Relaxed point defects in Sr4Ti3O10 (I4/mmm)

Each is one defect in a periodic cell, named by the atoms that it adds and removes. Nearby atoms may have rearranged, and its site needn't be the most stable one. Unless it was free, the lattice is the bulk crystal's, which may come from another functional.

Ir in place of one Ti atom (IrO50Sr20Ti14, charge -1), loosely relaxed in r2SCAN:
85
Lattice="7.8094 3.9047 0 3.9047 -7.8094 0 1.9524 1.9524 -14.0727" pbc="T T T"
Ti 5.859 -1.958 -14.065
Ti 9.766 -1.949 -14.066
Ti 5.853 1.949 -14.065
Ti 1.952 1.951 -14.056
Ti 9.759 1.958 -14.066
O 5.858 -5.858 -12.178
Sr 7.814 -3.896 -12.123
O 9.743 -1.957 -12.137
O 5.856 -1.93 -12.137
Sr 3.913 -0.003 -12.122
Sr 7.812 0.001 -12.119
Sr 11.709 0.006 -12.121
O 9.767 1.935 -12.138
O 5.878 1.958 -12.137
Sr 7.808 3.9 -12.125
O 9.765 -3.903 -10.173
O 5.867 -3.842 -10.162
O 3.907 -1.949 -10.175
O 7.814 -1.938 -10.172
O 11.654 -1.941 -10.162
O 5.868 0 -10.17
O 9.758 0.004 -10.174
O 3.967 1.944 -10.16
O 7.808 1.941 -10.175
O 9.758 3.845 -10.161
Ir 5.856 -5.857 -10.135
Ti 5.861 -1.955 -10.115
Ti 9.768 -1.952 -10.117
Ti 5.854 1.957 -10.116
Ti 9.763 1.959 -10.117
Sr 3.93 -3.922 -8.384
Sr 7.789 -3.926 -8.382
Sr 3.884 0.024 -8.383
Sr 7.815 0.003 -8.379
Sr 7.836 3.927 -8.38
O 9.731 -1.96 -8.161
O 5.852 -1.914 -8.161
O 9.772 1.918 -8.162
O 5.898 1.963 -8.16
O 5.859 -5.853 -8.064
O 3.897 -3.899 -5.895
O 7.81 -3.902 -5.895
O 3.91 -0.004 -5.895
O 7.809 -0.001 -5.892
O 7.802 3.9 -5.892
Sr 5.855 -5.86 -5.684
Sr 9.754 -1.956 -5.702
Sr 5.854 -1.948 -5.701
Sr 9.759 1.948 -5.703
Sr 5.862 1.955 -5.702
O 3.898 -5.857 -3.91
Ti 3.902 -3.906 -3.939
O 5.853 -3.903 -3.913
Ti 7.806 -3.907 -3.94
O 9.759 -3.906 -3.907
O 3.901 -1.951 -3.914
O 7.807 -1.955 -3.914
O 1.952 -0.005 -3.909
Ti 3.903 0 -3.939
O 5.857 -0.001 -3.913
Ti 7.807 -0.003 -3.938
O 9.76 -0.001 -3.915
O 3.906 1.952 -3.914
O 7.807 1.95 -3.908
Ti 7.808 3.904 -3.935
O 3.898 -3.895 -1.968
O 7.796 -3.909 -1.968
O 3.913 0.005 -1.968
O 7.814 -0.012 -1.968
O 7.808 3.906 -1.968
Sr 5.857 -5.857 -1.928
Sr 1.952 -1.954 -1.924
Sr 5.855 -1.954 -1.923
Sr 9.761 -1.952 -1.925
Sr 5.855 1.952 -1.925
O 3.902 -5.85 -0.025
O 5.851 -3.909 -0.018
O 9.753 -3.908 -0.026
O 7.812 -1.958 -0.015
O 3.904 -1.947 -0.017
O 1.96 0.004 -0.026
O 5.863 0.004 -0.018
O 9.762 0 -0.007
O 7.812 1.944 -0.029
O 3.904 1.952 -0.007

Ir in place of one Ti atom (IrO50Sr20Ti14, charge +3, atomic moments summing to 1.8 μB), loosely relaxed in r2SCAN:
85
Lattice="7.8094 3.9047 0 3.9047 -7.8094 0 1.9524 1.9524 -14.0727" pbc="T T T"
O 5.857 -5.86 -12.176
Sr 7.844 -3.893 -12.082
O 5.86 -2.002 -12.146
O 9.789 -1.95 -12.145
Sr 3.942 -0.01 -12.083
Sr 7.812 0 -12.095
Sr 11.683 0.007 -12.085
O 5.836 1.947 -12.141
O 9.764 2.002 -12.147
Sr 7.781 3.891 -12.085
O 5.866 -3.923 -10.184
O 9.765 -3.906 -10.182
O 3.908 -1.954 -10.183
O 7.82 -1.956 -10.191
O 11.731 -1.948 -10.169
O 5.859 -0.015 -10.198
O 9.766 0.013 -10.199
O 3.894 1.948 -10.171
O 7.805 1.956 -10.189
O 9.763 3.921 -10.181
Ti 5.867 -1.963 -10.114
Ti 9.772 -1.946 -10.126
Ti 5.851 1.945 -10.124
Ti 9.763 1.961 -10.122
Ti 5.863 -5.856 -10.019
Sr 3.896 -3.898 -8.363
Sr 7.836 -3.884 -8.357
Sr 3.929 -0.017 -8.359
Sr 7.804 0.002 -8.378
Sr 7.793 3.89 -8.38
O 5.868 -5.856 -8.164
O 5.863 -1.969 -8.196
O 9.766 -1.933 -8.204
O 5.852 1.942 -8.203
O 9.762 1.959 -8.201
O 3.906 -3.915 -5.874
O 7.815 -3.898 -5.872
O 3.902 -0.022 -5.872
O 7.806 0.012 -5.88
O 7.802 3.899 -5.914
Sr 5.873 -5.845 -5.696
Sr 5.863 -1.957 -5.698
Sr 9.741 -1.941 -5.718
Sr 5.834 1.929 -5.718
Sr 9.774 1.941 -5.71
Ti 7.806 3.9 -4.058
Ti 3.906 -3.917 -3.953
Ti 7.818 -3.901 -3.951
Ti 7.803 0.007 -3.962
O 3.905 -5.877 -3.895
O 5.864 -3.911 -3.887
O 9.775 -3.903 -3.904
O 3.903 -1.969 -3.876
O 7.81 -1.941 -3.878
O 1.938 -0.007 -3.908
Ti 3.897 -0.01 -3.949
O 5.849 -0.001 -3.884
O 9.76 -0.004 -3.892
O 3.903 1.95 -3.895
O 7.803 1.967 -3.892
Sr 5.888 -5.847 -1.991
Sr 1.987 -1.964 -1.993
Sr 5.857 -1.956 -1.98
Sr 9.728 -1.948 -1.991
Sr 5.825 1.936 -1.994
O 3.905 -3.958 -1.928
O 7.833 -3.903 -1.934
O 3.88 -0.006 -1.93
O 7.809 0.047 -1.929
O 7.813 3.902 -1.902
O 3.906 -5.914 -0.001
O 1.954 -3.906 -0.001
O 5.862 -3.916 -0.002
Ti 7.735 -3.929 -0.003
O 9.798 -3.897 -0.004
Ti 3.884 -3.832 0.001
O 3.9 -1.966 -0.001
O 7.816 -1.942 -0.002
Ti 7.832 -0.076 -0.003
O 1.918 -0.014 0.001
Ti 3.981 0.021 0.001
O 5.854 0.007 -0.001
O 3.906 1.95 -0.002
O 7.813 2.007 -0.002
Ir 7.809 3.904 -0.002

Ir in place of one Ti atom (IrO50Sr20Ti14, atomic moments summing to 0.9 μB), loosely relaxed in r2SCAN:
85
Lattice="7.8094 3.9047 0 3.9047 -7.8094 0 1.9524 1.9524 -14.0727" pbc="T T T"
O 5.854 -3.908 -14.063
O 3.905 -1.952 -14.069
O 9.766 3.91 -14.063
Sr 7.8 3.904 -12.151
O 5.858 -5.856 -12.124
Sr 7.823 -3.902 -12.149
O 5.859 -1.96 -12.121
O 9.743 -1.948 -12.128
Sr 3.921 0 -12.146
Sr 7.811 0.002 -12.143
Sr 11.702 0.002 -12.146
O 5.879 1.95 -12.129
O 9.764 1.962 -12.121
O 5.868 -3.889 -10.161
O 9.765 -3.903 -10.176
O 3.907 -1.95 -10.172
O 7.815 -1.943 -10.173
O 11.653 -1.932 -10.153
O 5.877 -0.014 -10.167
O 9.749 0.018 -10.167
O 3.969 1.937 -10.154
O 7.808 1.948 -10.173
O 9.756 3.892 -10.161
Ir 5.857 -5.856 -10.132
Ti 9.759 -1.956 -10.127
Ti 5.861 -1.936 -10.133
Ti 9.764 1.941 -10.135
Ti 5.863 1.961 -10.128
Sr 3.894 -3.911 -8.383
Sr 7.826 -3.911 -8.378
Sr 3.92 0.01 -8.383
Sr 7.813 0.003 -8.372
Sr 7.799 3.915 -8.38
O 5.854 -1.961 -8.18
O 9.713 -1.955 -8.168
O 5.911 1.959 -8.169
O 9.77 1.967 -8.181
O 5.861 -5.854 -8.127
O 3.9 -3.908 -5.893
O 7.803 -3.906 -5.89
O 3.903 -0.004 -5.893
O 7.808 0.001 -5.886
O 7.81 3.903 -5.89
Sr 5.86 -5.855 -5.686
Sr 5.855 -1.955 -5.698
Sr 9.753 -1.951 -5.704
Sr 5.851 1.949 -5.705
Sr 9.763 1.949 -5.701
Ti 7.807 3.904 -3.957
O 3.901 -5.861 -3.906
Ti 3.901 -3.908 -3.943
O 5.853 -3.907 -3.909
Ti 7.807 -3.906 -3.939
O 9.761 -3.905 -3.906
O 3.901 -1.956 -3.909
O 7.806 -1.952 -3.906
O 1.948 -0.003 -3.906
Ti 3.903 -0.003 -3.94
O 5.855 -0.001 -3.909
Ti 7.806 0 -3.943
O 9.759 -0.002 -3.909
O 3.903 1.95 -3.906
O 7.806 1.955 -3.907
O 3.897 -3.91 -1.956
O 7.801 -3.905 -1.959
O 3.91 -0.002 -1.959
O 7.814 0.006 -1.955
Sr 5.862 -5.855 -1.932
Sr 1.956 -1.957 -1.932
Sr 5.856 -1.953 -1.927
Sr 9.757 -1.949 -1.931
Sr 5.851 1.95 -1.932
O 7.808 3.905 -1.943
Ti 3.908 -3.908 -0.003
O 5.853 -3.911 -0.01
Ti 7.815 -3.901 0.001
O 9.757 -3.906 -0.011
O 3.905 -1.954 -0.002
O 7.81 -1.949 -0.002
O 1.958 0.002 -0.012
Ti 3.902 -0.002 0.001
O 5.863 0.007 -0.01
Ti 7.807 0.005 -0.004
O 3.905 1.953 0
Ti 7.811 3.906 -0.026

Ir in place of one Ti atom (IrO50Sr20Ti14, charge +2, atomic moments summing to 2.7 μB), loosely relaxed in r2SCAN:
85
Lattice="7.8094 3.9047 0 3.9047 -7.8094 0 1.9524 1.9524 -14.0727" pbc="T T T"
O 9.763 -3.903 -14.053
O 3.907 -1.951 -14.053
O 7.819 -1.952 -14.053
O 7.804 1.955 -14.051
O 5.861 -3.916 -14.045
O 11.727 -1.949 -14.043
O 5.858 -0.007 -14.049
O 9.764 0.01 -14.049
O 3.897 1.951 -14.047
O 9.761 3.919 -14.043
Sr 7.827 -3.882 -12.211
Sr 3.924 -0.02 -12.209
Sr 7.811 0.002 -12.197
Sr 11.697 0.022 -12.209
Sr 7.794 3.884 -12.211
O 5.861 -5.855 -12.054
O 5.863 -1.977 -12.088
O 9.789 -1.948 -12.09
O 5.83 1.949 -12.091
O 9.759 1.978 -12.09
O 9.762 -3.905 -10.163
O 3.905 -1.952 -10.163
O 7.815 -1.958 -10.16
Ti 9.701 -1.97 -10.154
Ti 5.842 -1.889 -10.152
O 5.849 -0.005 -10.159
O 9.772 0.005 -10.16
Ti 9.776 1.889 -10.157
Ti 5.915 1.97 -10.155
O 7.802 1.96 -10.162
Ir 5.856 -5.857 -10.14
O 5.861 -3.94 -10.134
O 11.748 -1.95 -10.136
O 3.87 1.953 -10.134
O 9.762 3.941 -10.136
Sr 7.81 0.002 -8.352
Sr 7.784 3.874 -8.353
Sr 3.877 -3.874 -8.342
Sr 7.84 -3.87 -8.341
Sr 3.935 -0.031 -8.342
O 5.859 -5.853 -8.174
O 5.861 -1.968 -8.194
O 9.779 -1.948 -8.196
O 5.842 1.951 -8.197
O 9.76 1.97 -8.197
O 3.908 -3.911 -5.884
O 7.798 -3.908 -5.883
O 3.899 0.004 -5.884
O 7.807 -0.004 -5.885
O 7.814 3.905 -5.905
Sr 5.864 -5.85 -5.67
Sr 5.853 -1.955 -5.696
Sr 9.757 -1.944 -5.703
Sr 5.84 1.943 -5.704
Sr 9.77 1.945 -5.704
Ti 3.904 -3.907 -3.953
Ti 7.813 -3.901 -3.953
Ti 3.901 -0.006 -3.953
Ti 7.805 0.003 -3.96
Ti 7.807 3.904 -4.002
O 3.903 -5.862 -3.908
O 5.858 -3.907 -3.893
O 9.765 -3.904 -3.912
O 3.902 -1.956 -3.895
O 7.807 -1.951 -3.896
O 1.947 -0.002 -3.907
O 5.853 0.001 -3.895
O 9.76 -0.002 -3.896
O 3.902 1.951 -3.894
O 7.806 1.957 -3.912
Sr 5.868 -5.847 -1.959
Sr 1.96 -1.965 -1.962
Sr 9.752 -1.94 -1.961
Sr 5.846 1.943 -1.961
O 7.808 3.904 -1.95
O 3.906 -3.917 -1.935
O 7.825 -3.901 -1.936
Sr 5.857 -1.951 -1.947
O 3.893 -0.004 -1.937
O 7.806 0.014 -1.936
Ti 7.811 3.906 -0.107
Ti 3.911 -3.911 -0.026
Ti 7.819 -3.898 -0.027
Ti 3.9 -0.001 -0.027
Ti 7.807 0.011 -0.029

Ir in place of one Ti atom (IrO100Sr40Ti29, charge +1, atomic moments summing to 1.8 μB), relaxed in r2SCAN:
170
Lattice="11.7141 -3.9047 0 -3.9047 -11.7141 0 1.9524 1.9524 -14.0727" pbc="T T T"
O 7.808 -9.766 -14.07
O 1.948 -7.808 -14.069
O 9.761 -7.817 -14.07
O 0 -5.861 -14.07
O 11.714 -5.854 -14.07
O 9.766 -3.907 -14.069
O 3.905 -1.948 -14.069
O 5.856 0.001 -14.069
O 9.76 -11.728 -14.043
O -0.014 -9.762 -14.042
O 11.727 -1.954 -14.043
O 1.952 0.013 -14.043
Sr 3.905 -11.715 -12.15
Sr 7.782 -11.69 -12.163
Sr 0.025 -7.783 -12.162
Sr 11.688 -3.933 -12.163
Sr 3.931 -0.024 -12.163
O 1.943 -9.76 -12.111
O 5.852 -9.764 -12.119
O 9.759 -9.773 -12.112
Sr 3.909 -7.802 -12.146
Sr 7.799 -7.805 -12.147
O 1.951 -5.852 -12.12
O 5.855 -5.857 -12.121
O 9.762 -5.862 -12.119
Sr -0.001 -3.906 -12.15
Sr 3.912 -3.909 -12.146
Sr 7.804 -3.913 -12.146
O 5.86 -1.951 -12.119
O 9.771 -1.953 -12.112
O 1.953 -1.943 -12.112
O -1.953 -9.763 -12.044
O 1.974 -11.722 -10.167
O 5.836 -11.707 -10.167
O 3.894 -9.751 -10.162
O 7.8 -9.754 -10.168
O 1.959 -7.801 -10.167
O 5.842 -7.809 -10.164
O 9.751 -7.82 -10.164
O 7.807 -5.872 -10.165
O 11.706 -5.878 -10.168
O 0.006 -5.836 -10.167
O 3.905 -5.844 -10.164
O 1.964 -3.895 -10.164
O 5.869 -3.906 -10.165
O 9.753 -3.914 -10.169
O 3.912 -1.959 -10.169
O 7.818 -1.964 -10.164
O 7.791 -13.664 -10.144
O 9.764 -11.696 -10.144
Ir -1.953 -9.762 -10.135
O 0.018 -9.765 -10.143
Ti 1.981 -9.764 -10.133
Ti 5.861 -9.758 -10.135
Ti 9.761 -9.734 -10.134
Ti 1.957 -5.862 -10.136
Ti 5.855 -5.857 -10.132
Ti 9.755 -5.854 -10.137
Ti 1.951 -1.981 -10.136
Ti 5.851 -1.956 -10.136
Ti 9.733 -1.951 -10.137
O 1.948 -0.018 -10.143
Sr 3.904 -11.715 -8.372
Sr 7.777 -11.683 -8.377
Sr 0.032 -7.776 -8.377
Sr 3.909 -7.804 -8.374
Sr 7.802 -7.805 -8.374
Sr 0.001 -3.904 -8.373
Sr 3.911 -3.908 -8.375
Sr 7.805 -3.911 -8.375
Sr 11.681 -3.937 -8.39
Sr 3.935 -0.032 -8.377
O -1.953 -9.761 -8.185
O 1.95 -9.763 -8.182
O 5.861 -9.769 -8.18
O 9.76 -9.763 -8.182
O 1.946 -5.86 -8.181
O 5.855 -5.856 -8.18
O 9.766 -5.855 -8.182
O 1.952 -1.951 -8.183
O 9.762 -1.954 -8.184
O 5.853 -1.947 -8.181
O -0.009 -11.705 -5.897
O 3.901 -11.716 -5.889
O 7.813 -11.725 -5.898
O -0.008 -7.81 -5.897
O 3.909 -7.81 -5.891
O 7.812 -7.81 -5.889
O 0.002 -3.9 -5.89
O 3.908 -3.905 -5.89
O 7.811 -3.906 -5.891
O 11.723 -3.9 -5.916
Sr 5.846 -13.657 -5.707
Sr 1.95 -9.759 -5.7
Sr 5.853 -9.76 -5.697
Sr 9.76 -9.764 -5.701
Sr -1.942 -9.749 -5.685
Sr 1.956 -5.855 -5.697
Sr 5.856 -5.858 -5.696
Sr 9.748 -5.871 -5.703
Sr 1.965 -1.962 -5.708
Sr 5.857 -1.955 -5.697
Ti 11.713 -3.907 -4.001
O 7.812 -13.673 -3.915
Ti -0.001 -11.715 -3.947
O 1.947 -11.713 -3.905
Ti 3.901 -11.712 -3.943
O 5.857 -11.718 -3.907
Ti 7.807 -11.714 -3.947
O -0.005 -9.76 -3.907
O 3.903 -9.763 -3.907
O 7.809 -9.767 -3.906
O -1.953 -7.812 -3.908
Ti 0.003 -7.804 -3.944
O 1.951 -7.807 -3.911
Ti 3.905 -7.809 -3.943
O 5.858 -7.812 -3.905
Ti 7.805 -7.812 -3.943
O 9.763 -7.81 -3.905
O -0.001 -5.853 -3.905
O 3.906 -5.856 -3.906
O 7.812 -5.859 -3.903
Ti 0.001 -3.905 -3.946
O 1.954 -3.904 -3.904
Ti 3.908 -3.907 -3.943
O 5.862 -3.904 -3.901
Ti 7.81 -3.905 -3.947
O 9.77 -3.903 -3.917
O 7.808 -1.953 -3.905
O 0.001 -1.945 -3.916
O 3.902 -1.95 -3.909
O 1.945 0.003 -3.915
O -0.023 -11.712 -1.95
O 3.9 -11.716 -1.953
O 7.809 -11.737 -1.95
O -0.003 -7.806 -1.955
O 3.903 -7.81 -1.954
O 7.811 -7.817 -1.952
O 3.909 -3.9 -1.953
Sr 5.839 -13.65 -1.944
Sr 1.951 -9.758 -1.932
Sr 5.852 -9.763 -1.931
Sr 9.761 -9.761 -1.931
Sr -1.937 -9.744 -1.939
Sr 1.957 -5.856 -1.932
Sr 5.858 -5.861 -1.933
Sr 9.744 -5.876 -1.944
O 0.001 -3.882 -1.949
O 7.834 -3.907 -1.949
O 11.715 -3.904 -1.949
Sr 1.97 -1.969 -1.943
Sr 5.857 -1.952 -1.932
Ti 11.713 -3.906 -0.091
O 3.906 -13.667 0.001
Ti 0 -11.714 -0.002
O 1.946 -11.714 0.001
Ti 3.899 -11.71 -0.005
Ti 7.809 -11.715 -0.002
O 3.904 -9.763 -0.001
Ti 0.004 -7.805 -0.006
O 1.951 -7.808 -0.002
Ti 3.904 -7.81 -0.003
O 5.857 -7.811 -0.002
Ti 7.805 -7.815 -0.005
O 0 -5.851 0
O 3.905 -5.856 -0.003
Ti 0 -3.906 -0.004
Ti 3.909 -3.91 -0.005
O 5.863 -3.906 0.001
Ti 7.808 -3.905 -0.005
